Relaxed point defects in TeSe3Mg4 (Pmn21)

Each is one defect in a periodic cell, named by the atoms that it adds and removes. Nearby atoms may have rearranged, and its site needn't be the most stable one. Unless it was free, the lattice is the bulk crystal's, which may come from another functional.

Mg in place of one Se atom (Mg33Se23Te8, charge -2), relaxed in r2SCAN+rVV10:
64
Lattice="-8.5647 0 6.0071 8.5647 0 6.0071 0 17.2315 0" pbc="T T T"
Te 0.002 1.363 0.084
Se 0.067 9.289 0.098
Mg 2.162 9.712 1.547
Mg -2.181 1.27 1.713
Mg 2.13 1.241 1.805
Se 2.088 11.847 2.936
Te 2.114 15.927 2.862
Se -2.165 3.502 3.032
Se 2.17 3.506 3.049
Se 2.192 7.574 3.038
Se -2.134 7.661 2.96
Te -2.201 16.084 3.049
Se -2.16 11.712 3.161
Mg -0.001 3.481 4.44
Mg 4.348 3.502 4.424
Mg 0.002 7.634 4.431
Mg 4.374 7.607 4.424
Mg 4.238 11.858 4.432
Mg -4.289 3.459 4.49
Mg -4.244 7.641 4.46
Mg 0.048 11.79 4.481
Mg -4.305 11.779 4.566
Mg 0.051 15.948 4.634
Mg 4.197 15.937 4.632
Mg -4.355 15.97 4.736
Te 4.302 1.205 5.926
Se 4.369 9.687 5.89
Te -0.015 1.184 5.971
Se -8.54 5.457 5.992
Se -4.28 5.547 5.99
Se 0.032 5.543 5.973
Se 4.353 5.544 5.978
Se 0.038 9.668 5.992
Se -0.103 13.82 6.048
Te -4.281 1.2 6.088
Se -4.269 9.651 6.065
Se -4.32 13.824 6.075
Se 4.005 13.844 6.057
Mg -6.943 13.625 6.736
Mg 2.244 9.592 7.332
Mg -2.118 5.497 7.406
Mg 2.197 5.494 7.406
Mg 6.477 9.853 7.404
Mg -6.413 5.538 7.46
Mg 6.464 5.56 7.472
Mg -2.089 9.765 7.486
Mg 6.204 13.721 7.52
Mg -2.221 13.794 7.485
Mg 1.961 13.812 7.545
Mg 2.167 1.248 7.63
Mg -2.104 1.108 7.772
Se 2.33 11.606 8.838
Se -2.08 7.575 8.929
Se 2.202 7.552 8.947
Se -2.102 3.435 8.954
Se 2.18 3.454 8.978
Te 2.082 16.148 9.034
Se -2.06 11.79 9.103
Te -1.978 15.958 9.24
Mg 0.029 3.472 10.399
Mg 0.049 7.46 10.396
Mg 0.777 11.414 10.886
Mg -1.064 13.474 11.149
Mg 0.341 15.955 11.316

Mg in place of one Se atom (Mg33Se23Te8, charge -4), loosely relaxed in r2SCAN+rVV10:
64
Lattice="-8.5647 0 6.0071 8.5647 0 6.0071 0 17.2315 0" pbc="T T T"
Mg 0.008 12.322 0.727
Mg -1.999 10.105 1.544
Mg 2 10.092 1.537
Mg -2.068 1.331 1.638
Mg 2.076 1.332 1.635
Mg -2.193 13.667 1.684
Mg 2.194 13.684 1.683
Se -2.14 7.702 2.934
Se 2.139 7.7 2.936
Se -2.126 3.561 2.952
Se 2.129 3.56 2.953
Te -2.236 16.206 3.051
Te 2.245 16.212 3.055
Se -2.645 11.782 3.465
Se 2.625 11.779 3.453
Mg -0.01 11.964 3.914
Mg -4.326 7.702 4.346
Mg 4.325 7.699 4.35
Mg -4.279 3.495 4.39
Mg 0.001 3.506 4.413
Mg 4.279 3.49 4.395
Mg -0.002 7.66 4.378
Mg 0.002 16.031 4.599
Mg -4.378 16.032 4.714
Mg 4.388 16.034 4.718
Mg -4.887 11.873 4.794
Mg 4.858 11.861 4.779
Se -0.004 9.767 5.765
Se -0.002 5.55 5.943
Se -4.307 5.566 5.899
Se 4.306 5.563 5.901
Se 0.001 13.843 5.856
Te 0.001 1.24 6.01
Te -4.261 1.281 6.031
Te 4.263 1.278 6.042
Se -4.484 9.597 6.027
Se 4.481 9.596 6.031
Se -4.283 13.99 6.171
Se 4.29 13.981 6.161
Mg -2.178 9.67 7.163
Mg 2.172 9.662 7.162
Mg -2.171 5.469 7.371
Mg 2.167 5.465 7.37
Mg -6.44 5.659 7.395
Mg 6.44 5.661 7.394
Mg -2.07 13.817 7.365
Mg 2.076 13.812 7.359
Mg -2.123 1.112 7.776
Mg 2.12 1.107 7.782
Se 2.116 11.649 8.715
Se -2.118 11.655 8.722
Se -2.147 7.572 8.808
Se 2.143 7.568 8.808
Se -2.133 3.424 8.979
Se 2.13 3.422 8.979
Te 1.969 15.947 9.156
Te -1.964 15.956 9.155
Mg 0.002 11.65 10.153
Mg -0.002 7.481 10.294
Mg -0.001 3.317 10.5
Mg -0.002 14.818 11.341
Te 0.005 0.981 11.934
Se 0 5.446 11.929
Se -0.002 9.421 11.866

Mg in place of one Se atom (Mg33Se23Te8, charge +1, atomic moments summing to 0.2 μB), relaxed in r2SCAN+rVV10:
64
Lattice="-8.5647 0 6.0071 8.5647 0 6.0071 0 17.2315 0" pbc="T T T"
Te -0.002 1.292 0.079
Se 0.034 5.546 0.058
Mg -2.158 1.24 1.791
Mg 2.157 1.225 1.781
Se -2.09 7.634 2.921
Se 2.071 11.552 2.906
Se 2.161 7.544 2.992
Te -2.115 15.939 2.992
Te 2.112 15.941 3.013
Se 2.159 3.42 3.078
Se -2.15 3.455 3.066
Se -2.184 11.691 3.089
Mg 0.017 7.536 4.435
Mg 4.243 11.588 4.37
Mg 4.294 3.437 4.515
Mg -4.268 3.471 4.531
Mg -0.002 3.483 4.49
Mg -4.192 7.571 4.459
Mg 4.284 7.56 4.491
Mg -4.357 11.622 4.47
Mg -0.001 11.625 4.48
Mg -4.295 15.941 4.653
Mg 4.294 15.911 4.674
Mg -0.006 15.874 4.787
Se -4.424 13.733 5.938
Se 4.372 13.669 5.903
Te -4.285 1.106 6.04
Te -0.002 1.132 6.003
Te 4.292 1.088 6.041
Se 4.288 5.49 6.039
Se -4.215 9.613 6.044
Se -0.013 9.58 6.009
Se 4.155 9.636 6.022
Se -4.221 5.528 6.063
Se 0.004 5.513 6.055
Se 0.015 13.658 6.189
Mg -6.538 9.448 7.23
Mg -2.359 13.594 7.304
Mg 6.388 9.736 7.358
Mg 2.368 13.563 7.366
Mg 6.43 13.619 7.438
Mg -6.382 5.463 7.497
Mg 2.154 5.474 7.499
Mg 6.433 5.501 7.482
Mg -2.087 9.557 7.512
Mg 2.059 9.56 7.513
Mg -6.472 13.648 7.466
Mg -2.102 5.534 7.568
Mg -2.113 1.204 7.733
Mg 2.116 1.202 7.726
Te -2.049 15.855 9.014
Te 2.046 15.858 9.009
Se -2.141 3.406 9.057
Se 2.167 3.396 9.059
Se 2.192 7.53 9.064
Se -2.033 11.689 9.057
Se 1.95 11.66 9.112
Se -2.025 7.599 9.18
Mg -0.019 13.486 9.258
Mg 0.012 3.561 10.457
Mg 0.184 7.753 10.725
Mg 0.005 16.095 10.94
Mg -0.253 10.901 11.237
Se -0.014 13.648 11.926

Mg in place of one Se atom (Mg33Se23Te8, charge -1, atomic moments summing to 0.3 μB), relaxed in r2SCAN+rVV10:
64
Lattice="-8.5647 0 6.0071 8.5647 0 6.0071 0 17.2315 0" pbc="T T T"
Te -0.056 1.412 0.125
Mg -2.111 5.566 1.481
Mg -2.236 1.35 1.758
Mg 2.093 1.26 1.823
Te 2.041 15.895 2.803
Se 2.133 11.808 2.887
Se -1.996 11.886 2.895
Se 2.195 7.562 3.038
Se -2.124 7.685 2.961
Se -2.18 3.544 3.09
Se 2.147 3.491 3.093
Te -2.264 16.204 3.166
Mg -4.254 7.637 4.442
Mg 0.007 7.619 4.441
Mg 4.371 7.561 4.433
Mg -4.092 11.795 4.388
Mg 0.082 11.795 4.419
Mg 4.228 11.814 4.402
Mg 4.309 3.431 4.493
Mg -4.317 3.486 4.523
Mg -0.012 3.467 4.496
Mg 4.149 15.917 4.562
Mg 0.029 15.953 4.665
Mg -4.413 15.976 4.835
Se 4.387 9.667 5.876
Te 4.228 1.107 6.001
Te 0.031 1.158 6.035
Se -8.549 5.5 6.008
Se 0.012 5.543 6.005
Se 4.34 5.508 6.003
Se -4.299 5.574 6.011
Se -4.221 9.706 5.977
Se 0.039 9.694 5.959
Se -4.301 13.744 6.026
Se -0.008 13.794 6.044
Se 4.141 13.837 6.031
Te -4.317 1.224 6.128
Se -8.449 9.402 6.053
Mg -6.88 13.58 6.815
Mg 2.249 9.556 7.311
Mg 2.181 5.445 7.427
Mg -2.143 5.48 7.436
Mg 6.5 9.797 7.393
Mg -2.184 13.766 7.412
Mg 6.412 14.087 7.399
Mg -6.424 5.508 7.484
Mg -6.338 9.65 7.524
Mg -2.084 9.703 7.457
Mg 2.078 13.808 7.557
Mg -2.106 1.143 7.758
Mg 2.135 1.113 7.808
Se 2.444 11.582 8.806
Se 2.195 7.534 8.936
Se -2.083 7.57 8.943
Se -2.144 3.423 9.002
Se 2.161 3.409 9.01
Se -2.088 11.76 9.047
Te -2.046 15.941 9.159
Te 1.921 16.004 9.272
Mg 0.004 3.516 10.408
Mg 0.056 7.499 10.403
Mg 0.855 11.488 10.789
Mg -1.125 13.474 10.876
Mg -0.031 15.968 11.551

Mg in place of one Se atom (Mg33Se23Te8, charge -3, atomic moments summing to 0.2 μB), loosely relaxed in r2SCAN+rVV10:
64
Lattice="-8.5647 0 6.0071 8.5647 0 6.0071 0 17.2315 0" pbc="T T T"
Mg 0.017 12.374 0.717
Mg 2.053 10.001 1.544
Mg -2.07 1.3 1.607
Mg 2.073 1.295 1.61
Mg -2.055 10.004 1.562
Mg -2.269 13.611 1.642
Mg 2.303 13.601 1.627
Se -2.127 3.53 2.937
Se 2.129 3.526 2.938
Se -2.13 7.674 2.942
Se 2.129 7.675 2.941
Te -2.19 16.139 2.988
Te 2.19 16.126 2.987
Se -2.572 11.717 3.445
Se 2.533 11.708 3.442
Mg -0.021 11.92 4.089
Mg -4.266 3.495 4.396
Mg 0.001 3.502 4.397
Mg 4.266 3.49 4.399
Mg -0.002 7.638 4.404
Mg -4.311 7.678 4.363
Mg 4.31 7.673 4.363
Mg -0.001 16.021 4.616
Mg -4.332 16.045 4.671
Mg 4.335 16.04 4.671
Mg -4.789 11.841 4.773
Mg 4.736 11.821 4.751
Se -0.007 9.743 5.82
Se -4.287 5.565 5.918
Se 4.286 5.562 5.919
Se 0.002 13.842 5.909
Te 0.001 1.237 5.994
Te -4.247 1.268 6.021
Te 4.245 1.263 6.027
Se -0.001 5.54 5.951
Se -4.455 9.593 6.034
Se 4.457 9.587 6.036
Se -4.22 13.973 6.108
Se 4.254 13.958 6.102
Mg -2.177 9.66 7.231
Mg 2.171 9.65 7.219
Mg -2.155 5.488 7.396
Mg 2.153 5.485 7.397
Mg -6.428 5.623 7.401
Mg 6.429 5.625 7.398
Mg -2.07 13.842 7.408
Mg 2.09 13.834 7.389
Mg -2.112 1.168 7.77
Mg 2.109 1.158 7.779
Se 2.168 11.663 8.74
Se -2.167 11.671 8.763
Se -2.137 7.591 8.861
Se 2.134 7.589 8.86
Se -2.135 3.455 8.998
Se 2.134 3.452 8.997
Te -1.983 16.002 9.142
Te 1.985 15.983 9.143
Mg 0.011 11.832 10.08
Mg -0.002 7.602 10.352
Mg 0 3.395 10.505
Mg -0.012 14.824 11.129
Te 0.002 1.042 11.898
Se 0.001 5.538 11.939
Se -0.008 9.625 11.901

Mg in place of one Te atom (Mg33Se24Te7, charge +2), relaxed in r2SCAN+rVV10:
64
Lattice="-8.5647 0 6.0071 8.5647 0 6.0071 0 17.2315 0" pbc="T T T"
Te -0.002 1.262 0.004
Se 0.004 9.733 0.024
Se 0.004 5.574 0.069
Se -0.006 13.898 0.234
Mg -2.133 5.575 1.522
Mg 2.141 5.573 1.523
Mg -2.107 9.727 1.498
Mg 2.114 9.725 1.5
Mg -2.181 1.36 1.653
Mg 2.178 1.359 1.653
Se -2.147 3.476 3.085
Se 2.149 3.473 3.087
Se -2.143 7.675 3.063
Se 2.153 7.673 3.064
Se -2.024 11.913 3.056
Se 2.021 11.912 3.056
Te -2.016 16.16 3.122
Te 2.007 16.159 3.121
Mg -0.008 14.117 3.241
Mg -4.357 3.498 4.443
Mg 0.001 3.548 4.449
Mg 4.362 3.492 4.44
Mg 0.004 7.555 4.506
Mg -4.267 11.784 4.474
Mg 4.266 11.781 4.471
Mg -4.281 7.633 4.554
Mg 4.29 7.629 4.556
Mg -4.319 16.104 4.647
Mg 4.32 16.098 4.631
Mg -0.001 11.523 4.708
Mg -0.002 16.736 5.27
Se -4.19 13.891 5.948
Se -0.001 13.916 5.902
Se 4.184 13.89 5.942
Te -4.157 1.229 6.048
Te 4.159 1.219 6.039
Se -4.308 5.531 6.042
Se 4.317 5.526 6.04
Se 0.003 5.49 6.064
Se -4.281 9.761 6.065
Se 4.287 9.759 6.064
Se 0.003 9.546 6.18
Mg -6.206 13.894 7.387
Mg 6.194 13.898 7.39
Mg -1.768 1.296 7.485
Mg 1.783 1.29 7.497
Mg -2.166 5.522 7.497
Mg 2.174 5.521 7.495
Mg -2.11 13.811 7.456
Mg 2.108 13.814 7.457
Mg -2.179 9.656 7.591
Mg 2.185 9.658 7.59
Se -2.075 3.404 8.961
Se 2.082 3.406 8.963
Te -2.085 16.129 8.951
Te 2.088 16.123 8.965
Se -2.155 7.577 9.079
Se 2.165 7.577 9.075
Se -2.131 11.805 9.054
Se 2.132 11.807 9.053
Mg 0.003 3.578 10.465
Mg 0.006 7.623 10.519
Mg 0.001 11.818 10.557
Mg -0.005 16.048 10.755

Mg in place of one Te atom (Mg33Se24Te7, charge +4), relaxed in r2SCAN+rVV10:
64
Lattice="-8.5647 0 6.0071 8.5647 0 6.0071 0 17.2315 0" pbc="T T T"
Se -0.009 5.541 0.133
Se -0.008 9.63 0.14
Se 0.009 13.709 0.172
Mg -2.132 9.581 1.579
Mg 2.11 9.58 1.586
Mg 0.023 1.369 2.902
Se -1.975 3.331 2.903
Se 1.989 3.317 2.895
Te -2.09 16.272 2.879
Te 2.14 16.292 2.86
Se -2.048 7.404 3.123
Se 2.015 7.389 3.126
Se -2.153 11.685 3.124
Se 2.151 11.69 3.124
Mg 0.015 4.93 3.582
Mg 0.037 15.304 4.257
Mg -4.125 3.577 4.41
Mg 4.123 3.562 4.426
Mg -4.259 7.604 4.539
Mg 4.234 7.596 4.542
Mg -0.001 11.628 4.551
Mg -4.284 11.65 4.598
Mg 4.287 11.66 4.592
Mg -4.191 15.863 4.707
Mg 4.235 15.883 4.704
Mg -0.021 7.746 4.772
Te -3.812 1.187 5.82
Te 3.825 1.184 5.854
Se -4.18 5.494 6.033
Se -0.011 5.47 6.05
Se 4.165 5.489 6.04
Se 4.275 9.601 6.141
Se 0.015 13.713 6.109
Se -4.227 13.766 6.097
Se 4.255 13.779 6.09
Se -4.294 9.596 6.153
Se -0.009 9.733 6.246
Mg -6.079 1.393 7.205
Mg 6.085 1.383 7.251
Mg -6.315 5.543 7.34
Mg 6.301 5.543 7.352
Mg -2.11 5.556 7.533
Mg 2.088 5.55 7.532
Mg 2.162 13.643 7.54
Mg -6.369 13.657 7.485
Mg -2.131 13.655 7.543
Mg 6.391 13.651 7.489
Mg -2.185 9.641 7.646
Mg 2.171 9.634 7.64
Mg -2.401 1.253 8.127
Mg 2.407 1.232 8.163
Se -2.166 7.539 9.136
Se 2.141 7.535 9.135
Te -2.099 16.003 9.091
Te 2.134 15.972 9.113
Se -2.185 3.503 9.153
Se 2.169 3.498 9.155
Se -2.142 11.709 9.168
Se 2.151 11.698 9.167
Mg -0.01 3.595 10.531
Mg -0.012 7.639 10.567
Mg 0.004 11.663 10.591
Mg 0.008 15.825 10.84
Te -0.007 1.189 11.987

Mg in place of one Te atom (Mg33Se24Te7, charge -2), relaxed in r2SCAN+rVV10:
64
Lattice="-8.5647 0 6.0071 8.5647 0 6.0071 0 17.2315 0" pbc="T T T"
Se 0.007 13.753 0.006
Mg 2.254 1.249 1.644
Se -2.162 3.513 2.848
Se 2.163 3.492 2.894
Se -2.13 7.587 2.919
Se 2.139 7.588 2.913
Se -2.133 11.735 2.939
Se 2.159 11.706 2.932
Te 2.115 16.02 2.93
Te -1.999 16.096 3.028
Mg -4.234 3.424 4.366
Mg 0.041 3.408 4.442
Mg -4.252 7.57 4.405
Mg 0.005 7.556 4.409
Mg 4.266 7.598 4.39
Mg -4.24 11.748 4.435
Mg 0.014 11.679 4.389
Mg 4.266 11.77 4.437
Mg 4.131 3.475 4.545
Mg -4.215 16.05 4.654
Mg 4.132 16.015 4.797
Mg 0.26 15.937 5.074
Mg -0.994 1.1 5.508
Se -4.235 5.515 5.931
Se 0.007 9.622 5.943
Se -4.253 9.653 5.949
Se 4.267 9.671 5.948
Te -8.56 1.193 6.003
Se 0.01 5.561 5.981
Se 4.185 5.614 5.991
Se -4.226 13.795 5.97
Te -3.903 1.212 6.121
Te 3.906 1.209 6.113
Se 0.032 13.561 6.076
Se 4.217 13.752 6.061
Mg 6.385 5.517 7.329
Mg 1.197 1.212 7.423
Mg -2.125 5.431 7.434
Mg -6.385 5.512 7.361
Mg -2.12 9.647 7.427
Mg 2.133 9.636 7.427
Mg -6.413 9.651 7.391
Mg 6.408 9.666 7.417
Mg -6.38 13.777 7.383
Mg 6.406 13.861 7.432
Mg 2.102 5.476 7.505
Mg -2.118 13.8 7.459
Mg 6.277 1.263 7.603
Mg 2.123 13.746 7.562
Mg -1.58 1.311 8.296
Se -2.145 7.58 8.948
Se 2.173 3.408 8.977
Se 2.139 7.597 8.997
Se 2.15 11.649 9.045
Se -2.158 11.697 8.99
Te 2.166 16.082 9.003
Se -2.267 3.634 9.245
Te -2.246 15.935 9.187
Mg 0.044 3.449 10.372
Mg -0.015 7.577 10.429
Mg -0.022 11.739 10.447
Mg 0.035 15.966 10.686
Se 0.022 5.531 11.957
Se -0.014 9.654 11.968

Mg in place of one Te atom (Mg33Se24Te7, charge +1, atomic moments summing to 0.3 μB), relaxed in r2SCAN+rVV10:
64
Lattice="-8.5647 0 6.0071 8.5647 0 6.0071 0 17.2315 0" pbc="T T T"
Te 0.002 1.271 0.022
Se 0.002 9.739 0.012
Se 0.003 5.567 0.079
Se 0 13.91 0.188
Mg -2.121 5.517 1.562
Mg 2.126 5.516 1.562
Mg -2.183 1.372 1.683
Mg 2.184 1.37 1.686
Se -2.023 11.904 3.012
Se 2.023 11.904 3.012
Se -2.151 7.667 3.053
Se 2.155 7.666 3.052
Te -2.021 16.124 3.092
Te 2.019 16.127 3.099
Se -2.077 3.457 3.162
Se 2.082 3.455 3.164
Mg -0.002 14.098 3.245
Mg -4.323 3.487 4.452
Mg 4.329 3.486 4.452
Mg 0.003 7.525 4.492
Mg -4.251 11.795 4.455
Mg 4.253 11.793 4.453
Mg -4.276 7.615 4.57
Mg 4.281 7.614 4.569
Mg -4.335 16.131 4.609
Mg 4.337 16.13 4.609
Mg 0.001 11.46 4.668
Mg 0.001 3.307 4.796
Mg -0.003 16.589 5.362
Se -0.001 13.773 5.895
Se -4.177 13.902 5.916
Se 4.176 13.9 5.913
Te -4.144 1.228 6.066
Te 4.146 1.227 6.064
Se -4.312 5.527 6.072
Se 0.003 5.54 6.087
Se 4.317 5.526 6.071
Se -4.269 9.767 6.051
Se 4.273 9.766 6.05
Se 0.002 9.509 6.172
Mg -1.644 1.42 7.345
Mg 1.646 1.42 7.349
Mg -6.201 13.923 7.35
Mg 6.2 13.92 7.347
Mg -2.103 13.863 7.449
Mg 2.104 13.863 7.448
Mg -2.15 5.53 7.519
Mg 2.156 5.531 7.519
Mg -6.444 9.716 7.488
Mg 6.447 9.716 7.488
Mg -2.171 9.672 7.588
Mg 2.175 9.673 7.588
Te -2.08 16.212 8.907
Te 2.079 16.208 8.908
Se -2.101 3.423 8.99
Se 2.106 3.426 8.992
Se -2.137 11.829 9.04
Se 2.139 11.83 9.04
Se -2.164 7.602 9.094
Se 2.169 7.603 9.093
Mg 0.002 3.569 10.461
Mg 0.003 7.613 10.527
Mg 0.001 11.833 10.541
Mg -0.001 16.079 10.712

Mg in place of one Te atom (Mg33Se24Te7, charge -1, atomic moments summing to 0.2 μB), relaxed in r2SCAN+rVV10:
64
Lattice="-8.5647 0 6.0071 8.5647 0 6.0071 0 17.2315 0" pbc="T T T"
Se 0.009 5.59 0.008
Se 0.019 13.702 0.015
Te -2.149 16.028 2.811
Se -2.173 3.478 2.858
Se 2.158 3.461 2.883
Se 2.152 11.692 2.948
Te 2.171 16.039 2.854
Se -2.139 7.575 2.967
Se 2.138 7.583 2.96
Se -2.135 11.701 2.961
Mg 0.008 3.406 4.323
Mg -4.202 3.426 4.436
Mg 0.001 7.542 4.447
Mg -4.276 7.576 4.426
Mg 4.277 7.595 4.414
Mg -4.266 11.741 4.417
Mg 0.014 11.693 4.414
Mg 4.278 11.732 4.408
Mg 4.123 3.478 4.54
Mg 0.023 15.912 4.576
Mg -4.189 16.05 4.659
Mg 4.142 16.013 4.788
Mg -0.825 1.082 5.729
Se -4.24 5.52 5.968
Se -0.002 5.474 5.971
Se 4.191 5.592 6.007
Se 0.008 9.628 5.96
Se -4.279 9.66 5.957
Se 4.29 9.664 5.96
Se 0.018 13.713 5.972
Se 4.197 13.735 5.998
Se -4.224 13.797 5.952
Te -3.836 1.206 6.132
Te 3.867 1.217 6.112
Mg -6.385 5.533 7.402
Mg 6.373 5.537 7.379
Mg -6.425 9.635 7.415
Mg -2.136 9.646 7.422
Mg 2.148 9.648 7.425
Mg 6.421 9.637 7.439
Mg -6.365 13.728 7.383
Mg 6.379 13.718 7.36
Mg -2.108 13.788 7.419
Mg 6.261 1.276 7.546
Mg -2.129 5.46 7.456
Mg 2.097 5.497 7.498
Mg 2.104 13.78 7.489
Mg -6.283 1.264 7.568
Mg 1.375 1.326 7.752
Mg -1.546 1.312 8.452
Se -2.143 7.587 8.958
Se 2.13 7.605 8.992
Se -2.14 11.708 8.963
Se 2.143 11.692 8.994
Te 2.155 16.071 9.036
Se 2.183 3.494 9.084
Te -2.222 15.925 9.177
Se -2.249 3.645 9.266
Mg -0.014 7.602 10.435
Mg -0.004 11.713 10.423
Mg 0.032 3.549 10.462
Mg 0.025 15.904 10.725
Te -0.004 1.194 11.961
Se -0.011 9.659 11.978

Mg in place of one Te atom (Mg33Se24Te7, charge -3, atomic moments summing to 0.2 μB), relaxed in r2SCAN+rVV10:
64
Lattice="-8.5647 0 6.0071 8.5647 0 6.0071 0 17.2315 0" pbc="T T T"
Se -0.006 13.72 0.012
Mg 2.198 1.259 1.606
Mg -2.273 1.26 1.651
Se -2.142 3.524 2.901
Se 2.148 3.488 2.912
Se -2.133 7.589 2.9
Se 2.136 7.59 2.904
Se -2.125 11.738 2.921
Se 2.164 11.718 2.92
Te 2.112 16.028 2.857
Te -1.975 16.104 3.099
Mg -4.252 3.425 4.375
Mg -4.256 7.563 4.39
Mg -0.002 7.553 4.401
Mg 4.265 7.591 4.384
Mg -4.231 11.749 4.417
Mg 0.014 11.71 4.386
Mg 4.27 11.771 4.436
Mg 0.069 3.336 4.519
Mg 4.146 3.461 4.536
Mg -4.223 16.062 4.723
Mg 4.026 16.019 4.847
Mg 0.487 16.007 5.214
Mg -1.077 1.014 5.483
Se -4.25 5.529 5.935
Se -4.257 9.646 5.932
Se 0.012 9.631 5.925
Se 4.264 9.661 5.939
Te 8.518 1.209 6.004
Se 0.002 5.562 5.977
Se 4.19 5.611 5.983
Se -4.198 13.767 5.972
Te 3.979 1.243 6.133
Te -3.969 1.253 6.146
Se 0.009 13.577 6.072
Se 4.227 13.729 6.061
Mg 1.208 1.154 7.292
Mg 6.385 5.489 7.331
Mg -6.371 13.79 7.338
Mg -2.132 5.428 7.425
Mg -6.399 5.493 7.368
Mg -6.41 9.662 7.386
Mg -2.119 9.66 7.407
Mg 2.131 9.664 7.421
Mg 6.412 9.676 7.398
Mg 6.398 13.906 7.442
Mg 2.1 5.46 7.496
Mg -2.109 13.826 7.475
Mg 2.114 13.818 7.521
Mg -1.555 1.259 8.271
Se -2.148 7.588 8.935
Se 2.17 3.408 8.969
Se 2.137 7.605 8.975
Se -2.154 11.693 8.985
Se 2.151 11.686 9.023
Te 2.177 16.092 9.058
Se -2.267 3.62 9.21
Te -2.278 15.915 9.262
Mg 0.036 3.426 10.345
Mg -0.015 7.567 10.415
Mg -0.016 11.734 10.438
Mg 0.047 15.958 10.729
Se 0.016 5.519 11.941
Se -0.004 9.641 11.953
